Relaxed surfaces of ReNb35N18 (Cm)

Miller indices refer to the conventional cell with roughly a = 15.9 Å, b = 9.2 Å, c = 9.9 Å, beta = 90.1°. A slab's termination, or an adsorbate's site, needn't be the most stable one. Unless it was free, the lattice is the bulk crystal's, which may come from another functional.

A (20-1) slab (36 N, 70 Nb and 2 Re atoms), relaxed in r2SCAN with the first 40 atoms held:
108
Lattice="9.1612 0 0 4.5806 12.7265 0 0 0 26.7846" pbc="T T F"
Nb 3.057 5.715 11.103
Nb 6.104 5.715 11.103
Nb 9.161 5.713 11.103
N 9.161 0.59 11.53
Nb 4.581 8.19 11.955
Nb 7.658 8.205 11.954
Nb 10.664 8.205 11.954
N 6.107 9.716 12.032
N 12.215 9.716 12.032
Nb 4.581 11.248 12.144
Nb 7.649 11.224 12.13
Nb 10.674 11.224 12.13
N 4.581 6.125 12.583
Nb 1.527 1.013 12.993
Nb 4.581 0.991 12.97
Nb 7.634 1.013 12.993
N 3.058 2.526 13.071
N 6.103 2.526 13.071
Nb 4.581 4.044 13.181
Nb 1.518 4.054 13.155
Nb 7.643 4.054 13.155
N 9.161 11.652 13.603
Nb 9.161 6.519 14.029
Nb 3.067 6.52 14.05
Nb 6.094 6.52 14.05
N 7.634 8.044 14.115
N 10.689 8.044 14.115
Nb 6.105 9.577 14.204
Nb 9.161 9.587 14.224
Nb 12.218 9.577 14.204
N 9.161 4.467 14.642
Nb 4.581 12.073 15.056
Nb 7.631 12.08 15.051
Nb 10.691 12.08 15.051
N 1.533 0.885 15.156
N 7.628 0.885 15.156
Nb 3.06 2.439 15.234
Nb 6.101 2.439 15.234
Nb 9.161 2.403 15.233
N 4.581 10.004 15.663
N 9.161 3.831 7.603
N 1.535 0.285 7.743
N 7.626 0.285 7.743
Nb 9.161 1.859 8.038
Nb 4.581 11.526 8.011
Nb 7.712 11.595 7.997
Nb 10.611 11.595 7.997
Nb 2.935 1.795 8.225
Nb 6.226 1.795 8.225
N 4.581 9.514 8.512
Nb 7.637 4.342 8.8
Nb 10.685 4.342 8.8
N 3.061 5.896 8.792
N 6.1 5.896 8.792
Nb 4.581 4.418 8.951
Nb 4.581 7.458 9.067
Nb 7.535 7.367 9.227
Nb 10.787 7.367 9.227
N 4.581 2.307 9.446
Nb 6.173 9.799 9.854
Nb 12.15 9.799 9.854
Re 9.161 9.82 10
N 7.691 11.341 10.018
N 10.632 11.341 10.018
Nb 1.491 0.117 10.067
Nb 7.67 0.117 10.067
Nb 4.581 0.217 10.067
N 9.161 7.829 10.483
Nb 9.161 2.643 10.87
Nb 3.059 2.691 10.92
Nb 6.102 2.691 10.92
N 1.507 4.186 10.966
N 7.654 4.186 10.966
Nb 7.633 4.898 16.103
Nb 10.69 4.898 16.103
Re 4.581 4.85 16.182
N 3.1 6.384 16.221
N 6.061 6.384 16.221
Nb 7.646 7.919 16.271
Nb 10.677 7.919 16.271
Nb 4.581 7.96 16.265
N 4.581 2.853 16.683
Nb 9.161 10.383 17.118
Nb 6.091 10.458 17.116
Nb 12.232 10.458 17.116
N 7.659 11.945 17.173
N 10.663 11.945 17.173
Nb 1.562 0.787 17.327
Nb 4.581 0.762 17.321
Nb 7.599 0.787 17.327
N 9.161 8.291 17.77
Nb 2.979 3.293 17.989
Nb 6.182 3.293 17.989
Nb 9.161 3.139 18.138
Nb 9.161 6.177 18.265
Nb 3.036 6.272 18.309
Nb 6.125 6.272 18.309
N 7.647 4.706 18.441
N 10.676 4.706 18.441
N 9.161 1.086 18.702
Nb 4.581 8.77 19
Nb 7.53 8.757 19.02
Nb 10.792 8.757 19.02
Nb 7.668 11.672 19.215
Nb 10.654 11.672 19.215
Nb 4.581 11.774 19.193
N 6.099 10.263 19.432
N 12.224 10.263 19.432

A (20-1) slab (36 N, 70 Nb and 2 Re atoms), relaxed in r2SCAN with the first 40 atoms held:
108
Lattice="9.1612 0 0 4.5806 12.7265 0 0 0 26.7816" pbc="T T F"
N 9.161 10.497 11.105
Nb 3.077 5.385 11.529
Nb 6.084 5.385 11.529
Nb 9.161 5.37 11.53
N 7.635 6.896 11.607
N 10.688 6.896 11.607
Nb 3.068 8.404 11.704
Nb 6.093 8.404 11.704
Nb 9.161 8.428 11.719
N 9.161 3.305 12.158
Nb 4.581 10.898 12.545
Nb 7.634 10.919 12.568
Nb 10.688 10.919 12.568
N 6.103 12.433 12.646
N 12.219 12.433 12.646
Nb 3.063 1.234 12.73
Nb 6.099 1.234 12.73
Nb 9.161 1.224 12.756
N 4.581 8.832 13.178
Nb 1.514 3.7 13.625
Nb 4.581 3.699 13.603
Nb 7.648 3.7 13.625
N 3.053 5.224 13.689
N 6.108 5.224 13.689
Nb 4.581 6.767 13.799
Nb 7.637 6.757 13.779
Nb 10.685 6.757 13.779
N 4.581 1.647 14.217
Nb 6.111 9.26 14.626
Nb 9.161 9.253 14.631
Nb 12.212 9.26 14.626
N 7.628 10.791 14.731
N 10.694 10.791 14.731
Nb 6.101 12.346 14.809
Nb 9.161 12.31 14.808
Nb 12.221 12.346 14.809
N 9.161 7.184 15.238
Nb 3.011 2.038 15.652
Nb 6.15 2.038 15.652
Re 9.161 2.032 15.756
N 7.626 10.212 7.323
N 10.697 10.212 7.323
Nb 9.161 8.707 7.588
Nb 6.051 8.803 7.562
Nb 12.272 8.803 7.562
Nb 6.213 11.725 7.743
Nb 12.11 11.725 7.743
Nb 9.161 11.694 7.759
N 9.161 6.69 8.09
N 1.524 3.071 8.329
N 7.637 3.071 8.329
Nb 3.03 1.492 8.447
Nb 6.131 1.492 8.447
Nb 9.161 1.593 8.495
Nb 9.161 4.642 8.627
Nb 2.964 4.517 8.773
Nb 6.197 4.517 8.773
N 4.581 12.215 8.995
Nb 7.563 6.98 9.427
Nb 10.76 6.98 9.427
Re 4.581 6.997 9.576
N 3.112 8.52 9.587
N 6.049 8.52 9.587
Nb 4.581 10.12 9.624
Nb 7.653 10.037 9.653
Nb 10.669 10.037 9.653
N 4.581 5.006 10.048
N 3.073 1.356 10.547
N 6.088 1.356 10.547
Nb 9.161 12.54 10.499
Nb 6.101 12.578 10.493
Nb 12.221 12.578 10.493
Nb 4.581 2.902 10.648
Nb 1.495 2.865 10.658
Nb 7.666 2.865 10.658
N 1.478 3.556 15.809
N 7.683 3.556 15.809
Nb 3.065 5.073 15.844
Nb 6.097 5.073 15.844
Nb 9.161 5.131 15.897
N 9.161 0.027 16.252
Nb 4.581 7.558 16.681
Nb 7.665 7.651 16.699
Nb 10.657 7.651 16.699
N 6.086 9.124 16.742
N 12.236 9.124 16.742
Nb 4.581 10.667 16.884
Nb 7.605 10.697 16.9
Nb 10.718 10.697 16.9
N 4.581 5.47 17.314
Nb 1.608 0.436 17.55
Nb 7.553 0.436 17.55
Nb 4.581 0.327 17.695
Nb 4.581 3.353 17.806
N 3.066 1.879 17.97
N 6.095 1.879 17.97
Nb 1.518 3.425 17.966
Nb 7.643 3.425 17.966
N 9.161 10.988 18.277
Nb 2.935 5.956 18.533
Nb 6.226 5.956 18.533
Nb 9.161 5.907 18.724
Nb 6.061 8.881 18.78
Nb 12.261 8.881 18.78
Nb 9.161 8.963 18.773
N 7.638 7.467 19.019
N 10.684 7.467 19.019
N 9.161 3.939 19.166

A (111) slab (36 N, 70 Nb and 2 Re atoms), relaxed in r2SCAN with the first 40 atoms held:
108
Lattice="9.1718 0 0 4.5641 12.7329 0 0 0 26.7649" pbc="T T F"
Nb 1.516 3.48 11.098
Nb 4.571 3.478 11.106
Nb 7.631 3.491 11.111
N 9.162 11.077 11.531
Nb 3.057 5.967 11.966
Nb 6.105 5.959 11.956
Nb 9.163 5.962 11.981
N 10.681 7.496 12.048
N 7.647 7.48 12.087
Nb 12.216 9.013 12.136
Nb 6.121 8.996 12.157
Nb 9.139 9.017 12.188
N 9.175 3.889 12.569
Nb 4.564 11.491 12.985
Nb 7.62 11.516 12.986
Nb 10.677 11.505 12.991
N 1.519 0.302 13.075
N 7.647 0.291 13.07
Nb 3.05 1.829 13.172
Nb 6.109 1.815 13.161
Nb 9.16 1.826 13.17
N 4.584 9.415 13.593
Nb 4.584 4.302 14.028
Nb 7.652 4.327 14.029
Nb 10.711 4.296 14.026
N 3.061 5.845 14.129
N 6.145 5.855 14.123
Re 7.71 7.316 14.223
Nb 10.67 7.344 14.209
Nb 4.609 7.36 14.206
N 4.584 2.235 14.626
Nb 9.13 9.836 15.036
Nb 12.214 9.844 15.048
Nb 6.113 9.845 15.065
N 10.68 11.366 15.146
Nb 1.525 0.182 15.235
Nb 4.584 0.164 15.229
Nb 7.644 0.176 15.24
N 7.619 11.382 15.152
N 9.133 7.773 15.637
N 4.585 1.623 7.614
N 10.695 10.878 7.745
N 7.625 10.796 7.789
Nb 6.125 9.344 8.003
Nb 9.212 9.318 8.01
Nb 12.314 9.525 7.984
Nb 9.155 12.364 8.044
Nb 6.136 12.285 8.216
N 9.172 7.3 8.498
Re 11.961 12.329 8.464
Nb 3.047 2.096 8.799
Nb 6.099 2.108 8.812
N 1.5 3.653 8.789
N 7.642 3.666 8.785
Nb 9.151 2.182 8.935
Nb 9.17 5.232 9.066
Nb 2.944 5.113 9.233
Nb 6.224 5.136 9.235
N 9.156 0.087 9.443
Nb 4.572 7.619 9.91
Nb 7.615 7.599 9.861
Nb 10.73 7.581 9.877
N 6.089 9.167 10.049
N 12.241 9.161 10.003
Nb 7.665 10.639 10.086
Nb 10.656 10.624 10.083
Nb 4.586 10.718 10.084
N 4.579 5.556 10.494
Nb 4.581 0.421 10.885
Nb 1.522 0.458 10.928
Nb 7.66 0.484 10.933
N 3.064 1.95 10.977
N 6.085 1.957 10.982
Nb 3.089 2.68 16.118
Nb 6.086 2.684 16.111
Nb 9.173 2.656 16.124
N 1.509 4.203 16.21
N 7.648 4.205 16.202
Nb 9.163 5.735 16.228
Nb 3.061 5.702 16.269
Nb 6.118 5.738 16.255
N 9.168 0.586 16.715
Nb 4.559 8.153 17.138
Nb 7.615 8.204 17.086
Nb 10.659 8.228 17.118
N 6.068 9.711 17.176
N 12.224 9.71 17.17
Nb 4.557 11.253 17.294
Nb 7.586 11.277 17.325
Nb 10.71 11.273 17.317
N 4.577 6.055 17.757
Nb 1.628 1.043 17.991
Nb 7.537 1.052 17.989
Nb 4.583 0.897 18.144
Nb 4.581 3.955 18.271
Nb 1.55 4.053 18.311
Nb 7.602 4.062 18.302
N 3.066 2.477 18.441
N 6.092 2.478 18.443
N 9.152 11.572 18.688
Nb 2.931 6.518 19.022
Nb 6.177 6.531 19.037
Nb 9.143 6.55 18.978
Nb 12.239 9.434 19.21
Nb 6.075 9.472 19.21
Nb 9.149 9.547 19.183
N 7.62 8.042 19.401
N 10.668 8.023 19.428

A (110) slab (36 N, 70 Nb and 2 Re atoms), relaxed in r2SCAN with the first 48 atoms held:
108
Lattice="9.1718 0 0 -0.0112 9.9514 0 0 0 29.7967" pbc="T T F"
Nb 1.517 1.245 11.804
Nb 4.575 1.23 11.809
Nb 7.631 1.25 11.794
Nb 1.521 6.206 11.81
Nb 4.58 6.229 11.814
Nb 7.638 6.213 11.807
Nb 3.047 3.745 12.688
Nb 6.101 3.747 12.681
Nb 9.159 3.729 12.687
Nb 3.044 8.715 12.69
Nb 6.121 8.714 12.716
Nb 9.139 8.751 12.728
N 1.519 2.48 13.576
N 7.63 2.496 13.572
N 4.576 4.984 13.571
N 1.509 7.473 13.566
N 7.647 7.486 13.607
N 4.584 9.937 13.578
Nb 3.053 1.228 14.449
Nb 9.142 1.215 14.445
Nb 6.125 1.24 14.461
Nb 3.057 6.227 14.455
Nb 6.105 6.214 14.453
Nb 9.163 6.232 14.47
Nb 1.516 3.741 15.327
Nb 4.571 3.745 15.334
Nb 7.631 3.758 15.33
Nb 4.609 8.713 15.339
Nb 1.498 8.702 15.351
Re 7.71 8.689 15.379
N 3.042 2.491 16.211
N 6.109 2.494 16.21
N 0.003 4.978 16.222
N 3.061 7.48 16.223
N 6.145 7.484 16.212
N 9.133 9.927 16.201
Nb 1.528 1.228 17.098
Nb 4.572 1.247 17.101
Nb 7.623 1.213 17.08
Nb 1.539 6.205 17.108
Nb 4.584 6.21 17.105
Nb 7.652 6.231 17.091
Nb 6.131 8.747 17.945
Nb 3.05 3.743 17.977
Nb 6.109 3.725 17.978
Nb 9.16 3.739 17.978
Nb -0.003 8.7 17.955
Nb 3.063 8.725 17.988
Nb 6.049 3.742 7.646
Nb 2.997 3.801 7.638
Nb 9.124 3.766 7.629
Nb 5.925 8.651 7.631
Nb 9.134 8.758 7.603
Re 2.938 8.801 7.896
N 1.45 7.439 8.144
N 4.555 0.094 8.24
N 1.495 2.476 8.2
N 7.615 2.478 8.222
N 4.56 5.086 8.241
N 7.596 7.526 8.236
Nb 6.127 1.246 9.098
Nb 3.033 1.295 9.091
Nb 9.161 1.254 9.072
Nb 6.128 6.239 9.133
Nb 9.158 6.229 9.063
Nb 3.075 6.315 9.084
Nb 4.563 3.733 10.042
Nb 1.511 3.764 10.068
Nb 7.62 3.768 10.074
Nb 1.483 8.725 10.092
Nb 4.578 8.71 10.081
Nb 7.622 8.756 10.072
N 9.155 0.044 10.927
N 3.041 2.475 10.932
N 6.094 2.473 10.92
N 9.154 5.017 10.918
N 3.036 7.448 10.935
N 6.11 7.463 10.943
N 1.518 2.5 18.847
N 7.637 2.499 18.847
N 7.633 7.481 18.843
N 4.583 4.928 18.861
N 1.531 7.495 18.859
N 4.585 9.913 18.863
Nb 3.046 1.214 19.713
Nb 6.1 1.228 19.712
Nb 9.155 1.25 19.74
Nb 0.006 6.235 19.746
Nb 3.064 6.201 19.711
Nb 6.119 6.184 19.704
Nb 1.536 3.711 20.656
Nb 4.574 3.724 20.711
Nb 7.621 3.704 20.688
Nb 1.552 8.694 20.69
Nb 4.6 8.704 20.711
Nb 7.634 8.672 20.651
N 0.001 4.883 21.54
N 9.151 9.855 21.541
N 3.032 2.499 21.555
N 6.087 2.499 21.575
N 3.069 7.484 21.568
N 6.122 7.467 21.558
Nb 7.606 1.196 22.137
Nb 1.531 6.199 22.144
Nb 7.661 6.201 22.149
Nb 1.477 1.243 22.154
Nb 4.543 1.203 22.159
Nb 4.591 6.181 22.152

A (100) slab (36 N, 70 Nb and 2 Re atoms), relaxed in r2SCAN with the first 48 atoms held:
108
Lattice="9.1612 0 0 0 9.9514 0 0 0 29.7929" pbc="T T F"
Nb 1.569 1.19 11.81
Nb 7.592 1.19 11.81
Nb 1.527 6.212 11.802
Nb 4.581 6.182 11.798
Nb 7.634 6.212 11.802
Re 4.581 1.251 11.896
Nb 0 3.737 12.695
Nb 3.068 3.709 12.699
Nb 6.093 3.709 12.699
Nb 0 8.698 12.684
Nb 3.06 8.726 12.662
Nb 6.101 8.726 12.662
N 4.581 0.014 13.541
N 1.527 2.47 13.564
N 7.635 2.47 13.564
N 4.581 4.963 13.583
N 1.533 7.463 13.572
N 7.628 7.463 13.572
Nb 3.077 1.241 14.447
Nb 6.084 1.241 14.447
Nb 3.05 6.202 14.445
Nb 6.111 6.202 14.445
Nb 0 1.23 14.457
Nb 0 6.199 14.454
Nb 1.524 3.717 15.348
Nb 7.637 3.717 15.348
Nb 1.524 8.716 15.336
Nb 4.581 8.714 15.338
Nb 7.638 8.716 15.336
Nb 4.581 3.738 15.357
N 0 0.009 16.236
N 3.053 2.465 16.234
N 6.108 2.465 16.234
N 0 4.962 16.22
N 3.056 7.454 16.207
N 6.106 7.454 16.207
Nb 1.514 1.234 17.135
Nb 4.581 1.219 17.119
Nb 7.648 1.234 17.135
Nb 1.531 6.201 17.096
Nb 4.581 6.201 17.098
Nb 7.63 6.201 17.096
Nb 0 3.733 17.987
Nb 3.058 3.736 17.994
Nb 6.104 3.736 17.994
Nb 0 8.708 18.003
Nb 3.063 8.699 17.976
Nb 6.099 8.699 17.976
Nb 3.068 3.704 7.641
Nb 6.093 3.704 7.641
Nb 0 8.737 7.624
Nb 3.063 8.726 7.65
Nb 6.098 8.726 7.65
Nb 0 3.756 7.67
N 4.581 5.038 8.236
N 1.529 7.43 8.206
N 7.632 7.43 8.206
N 4.581 0.087 8.277
N 1.529 2.449 8.25
N 7.632 2.449 8.25
Nb 0 1.232 9.11
Nb 0 6.218 9.078
Nb 3.032 6.218 9.102
Nb 6.129 6.218 9.102
Nb 3.048 1.261 9.152
Nb 6.113 1.261 9.152
Nb 4.581 3.696 10.035
Nb 1.523 3.756 10.089
Nb 7.638 3.756 10.089
Nb 1.52 8.705 10.064
Nb 4.581 8.686 10.06
Nb 7.641 8.705 10.064
N 0 0.022 10.933
N 0 5.016 10.926
N 3.06 7.424 10.922
N 6.101 7.424 10.922
N 3.08 2.436 10.965
N 6.082 2.436 10.965
N 1.499 2.487 18.898
N 7.663 2.487 18.898
N 4.581 4.938 18.87
N 1.528 7.47 18.853
N 7.633 7.47 18.853
N 4.581 9.91 18.871
Nb 3.026 1.19 19.713
Nb 6.135 1.19 19.713
Nb 0 6.223 19.75
Nb 3.052 6.19 19.717
Nb 6.109 6.19 19.717
Re 0 1.275 19.842
Nb 1.537 3.698 20.683
Nb 4.581 3.72 20.714
Nb 7.624 3.698 20.683
Nb 1.56 8.704 20.652
Nb 4.581 8.691 20.7
Nb 7.601 8.704 20.652
N 0 9.868 21.483
N 3.051 2.483 21.558
N 6.11 2.483 21.558
N 0 4.884 21.562
N 3.047 7.482 21.563
N 6.115 7.482 21.563
Nb 1.482 1.236 22.15
Nb 4.581 1.181 22.125
Nb 7.68 1.236 22.15
Nb 1.518 6.211 22.15
Nb 4.581 6.182 22.157
Nb 7.643 6.211 22.15

A (11-1) slab (36 N, 70 Nb and 2 Re atoms), relaxed in r2SCAN with the first 41 atoms held:
108
Lattice="9.1718 0 0 4.5853 12.7249 0 0 0 26.7787" pbc="T T F"
N 6.131 12.446 11.093
N 12.227 12.433 11.089
Nb 4.566 4.791 11.541
Nb 7.65 4.804 11.536
Nb 10.721 4.82 11.538
N 9.192 3.29 11.63
Nb 1.557 1.796 11.719
Nb 4.575 1.832 11.705
Nb 7.652 1.78 11.698
N 7.638 6.89 12.126
N 10.706 6.892 12.123
Nb 4.601 12.016 12.564
Nb 7.66 11.999 12.569
Nb 10.714 11.996 12.575
Nb 4.585 8.968 12.728
Nb 7.647 8.971 12.725
Nb 10.706 8.957 12.737
N 9.18 10.479 12.653
N 3.083 1.392 13.182
N 6.117 1.356 13.158
Nb 3.047 6.433 13.601
Nb 6.125 6.457 13.607
Nb 9.169 6.473 13.597
N 4.569 4.918 13.686
Re 3.146 3.437 13.817
Nb 6.106 3.43 13.786
Nb 9.216 3.431 13.77
N 6.115 8.537 14.192
N 12.243 8.529 14.203
Nb 1.541 0.925 14.636
Nb 7.665 0.937 14.63
Nb 4.599 0.95 14.638
N 4.597 12.138 14.714
Nb 6.122 10.616 14.79
Nb 9.18 10.606 14.806
Nb 12.24 10.62 14.797
N 1.581 3.015 15.219
N 7.668 3.019 15.23
Nb 4.597 8.105 15.678
Nb 7.652 8.112 15.654
Nb 10.71 8.114 15.665
N 13.725 12.643 7.348
Nb 4.482 1.133 7.507
Nb 7.62 1.45 7.58
Nb 1.493 1.516 7.569
Nb 9.248 11.24 7.631
Nb 6.103 11.211 7.689
Re 12.427 11.128 7.918
N 1.557 3.484 8.031
N 7.592 3.437 8.05
N 9.173 7.04 8.363
Nb 4.539 8.827 8.418
Nb 7.678 8.624 8.532
Nb 10.697 8.635 8.491
Nb 7.666 5.477 8.643
Nb 10.66 5.494 8.648
Nb 4.596 5.868 8.708
N 7.684 10.713 8.982
N 10.733 10.711 9.001
Nb 3.104 3.149 9.406
Nb 6.065 3.151 9.425
Nb 9.172 3.193 9.476
Nb 6.136 0.125 9.633
Nb 9.207 0.112 9.628
N 4.597 1.59 9.573
Nb 3.081 0.093 9.667
N 3.059 5.223 10.036
N 6.115 5.21 10.063
N 4.603 8.852 10.546
Nb 6.141 10.345 10.503
Nb 9.198 10.342 10.498
Nb 12.255 10.371 10.524
Nb 3.044 7.349 10.625
Nb 6.123 7.328 10.632
Nb 9.167 7.262 10.624
Nb 4.603 5.062 15.83
Nb 7.667 5.095 15.833
Nb 10.738 5.088 15.788
N 9.192 6.593 15.778
N 7.645 10.202 16.271
N 10.721 10.203 16.274
Nb 3.079 2.591 16.652
Nb 6.159 2.579 16.682
Nb 9.196 2.608 16.718
N 4.612 1.092 16.77
Nb 4.601 12.229 16.854
Nb 7.703 12.272 16.878
Nb 10.673 12.271 16.877
N 3.086 4.699 17.295
N 6.117 4.711 17.302
Nb 9.183 9.604 17.617
Nb 6.108 9.935 17.664
Nb 12.271 9.933 17.662
Nb 3.068 6.782 17.909
Nb 6.138 6.796 17.917
N 4.599 8.367 17.946
Nb 9.184 6.773 17.987
N 6.168 11.921 18.288
N 12.206 11.93 18.279
Nb 1.553 1.164 18.73
Nb 7.666 1.18 18.723
Nb 4.602 4.092 18.687
Nb 1.555 4.304 18.687
Nb 7.65 4.313 18.695
Nb 4.561 1.49 18.816
N 9.189 2.762 18.978
N 10.763 6.233 19.147
N 7.612 6.245 19.157

A (310) slab (54 N, 105 Nb and 3 Re atoms), relaxed in r2SCAN with the first 54 atoms held:
162
Lattice="9.9514 0 0 0.0103 15.8739 0 0 0 27.0685" pbc="T T F"
N 2.487 0.001 11.984
Nb 1.225 1.763 11.996
Nb 6.224 1.757 12.006
Nb 3.742 3.524 11.995
Nb 8.711 3.523 11.998
N 2.478 5.293 11.999
N 7.471 5.291 11.989
Nb 1.215 7.07 11.976
Nb 6.232 7.059 12.011
Nb 3.759 8.819 11.989
N 7.487 10.542 12.012
N 2.498 10.578 11.99
Nb 6.215 12.342 12.004
Nb 1.252 12.355 11.992
Nb 3.75 14.109 11.991
Nb 8.732 14.098 12.01
N 7.487 15.864 12.008
Re 8.69 8.77 12.074
Nb 3.74 0.876 13.515
N 4.979 2.64 13.524
N 9.932 2.632 13.538
Nb 1.225 4.401 13.522
Nb 6.224 4.396 13.532
Nb 3.739 6.169 13.515
Nb 8.7 6.192 13.529
N 4.978 7.926 13.534
N 9.927 7.947 13.498
Nb 1.215 9.703 13.499
Nb 6.232 9.678 13.526
Nb 8.751 11.42 13.507
Nb 3.729 11.46 13.521
N 4.972 13.222 13.525
N 9.952 13.217 13.534
Nb 1.252 14.984 13.511
Nb 6.215 14.979 13.529
Nb 8.707 0.871 13.559
Nb 3.74 3.527 15.049
N 2.487 5.292 15.043
Nb 3.739 8.818 15.047
Nb 8.7 8.794 15.034
N 7.471 10.579 15.046
Nb 1.244 12.341 15.049
Nb 3.729 14.104 15.05
Nb 1.233 1.748 15.067
Nb 6.208 1.756 15.053
Nb 8.707 3.492 15.074
N 7.477 5.276 15.065
Nb 1.227 7.047 15.053
Nb 6.203 7.038 15.07
N 2.478 10.569 15.05
Nb 6.204 12.335 15.059
Nb 8.751 14.137 15.078
N 2.498 15.872 15.051
N 7.487 15.87 15.093
N 2.462 2.629 7.412
N 7.47 2.562 7.417
N 2.493 7.932 7.437
N 2.485 13.242 7.441
N 7.456 13.226 7.438
Nb 1.402 4.319 7.546
Nb 6.394 4.256 7.547
Nb 3.591 6.258 7.547
N 7.495 7.944 7.487
Nb 1.345 14.887 7.525
Nb 6.468 14.95 7.538
Nb 3.548 0.955 7.563
Nb 8.54 6.237 7.589
Nb 1.42 9.62 7.579
Nb 6.393 9.6 7.585
Nb 8.555 11.547 7.588
Nb 3.55 11.552 7.56
Re 8.451 0.92 7.804
N 4.974 5.268 8.847
N 5.002 15.866 8.837
Nb 1.24 1.755 8.915
Nb 3.716 3.545 8.904
Nb 8.705 3.547 8.897
N 0.007 5.285 8.869
Nb 1.257 7.023 8.899
Nb 6.213 7.001 8.904
Nb 3.745 8.833 8.907
N 4.978 10.59 8.852
N 9.946 10.573 8.881
Nb 1.242 12.324 8.916
Nb 6.224 12.336 8.921
Nb 3.738 14.139 8.898
Nb 8.712 14.149 8.908
N 0.055 15.864 8.869
Nb 6.191 1.765 8.96
Nb 8.726 8.816 8.97
Nb 3.734 0.87 10.44
Nb 1.231 4.418 10.448
Nb 3.726 6.152 10.439
Nb 6.227 9.711 10.427
Nb 3.745 11.454 10.436
Nb 1.256 14.999 10.446
Nb 8.725 0.856 10.464
N 2.475 2.642 10.478
N 7.469 2.644 10.479
Nb 6.207 4.428 10.459
Nb 8.737 6.191 10.463
N 2.496 7.935 10.476
N 7.48 7.942 10.527
Nb 1.245 9.704 10.46
Nb 8.715 11.423 10.47
N 2.507 13.232 10.471
N 7.485 13.214 10.486
Nb 6.216 14.999 10.451
Nb 3.729 0.859 16.605
N 2.489 2.643 16.561
N 7.478 2.59 16.582
Nb 1.243 4.428 16.605
Nb 6.213 4.413 16.616
Nb 8.718 6.149 16.605
Nb 3.733 6.157 16.6
N 2.481 7.931 16.56
N 7.467 7.923 16.571
Nb 1.227 9.707 16.598
Nb 6.214 9.704 16.608
Nb 3.734 11.443 16.602
Nb 8.704 11.444 16.601
N 2.481 13.229 16.566
N 7.469 13.23 16.564
Nb 1.217 15.011 16.57
Nb 6.233 15.009 16.624
Re 8.685 0.809 16.686
N 9.942 0.008 18.147
Nb 6.19 1.724 18.121
Nb 1.2 1.763 18.096
Nb 3.722 3.535 18.134
Nb 8.727 3.513 18.106
Nb 1.234 7.032 18.135
Nb 6.207 7.02 18.14
Nb 3.727 8.83 18.132
Nb 8.704 8.821 18.142
Nb 1.227 12.327 18.119
Nb 6.212 12.315 18.137
Nb 3.728 14.123 18.128
Nb 8.705 14.129 18.141
N 4.959 5.279 18.195
N 9.944 5.275 18.196
N 4.967 10.575 18.196
N 9.939 10.577 18.19
N 4.968 15.858 18.21
Nb 8.515 0.935 19.447
Nb 3.535 0.958 19.477
Nb 1.404 4.326 19.495
Nb 6.372 4.298 19.478
Nb 8.527 6.237 19.489
Nb 3.551 6.251 19.492
Nb 1.398 9.607 19.485
Nb 6.377 9.604 19.494
Nb 3.55 11.55 19.485
Nb 8.522 11.53 19.486
Nb 1.383 14.898 19.464
Nb 6.365 14.885 19.51
N 2.444 2.624 19.583
N 7.468 2.625 19.57
N 2.482 7.934 19.61
N 7.459 7.922 19.609
N 2.465 13.232 19.603
N 7.468 13.226 19.6
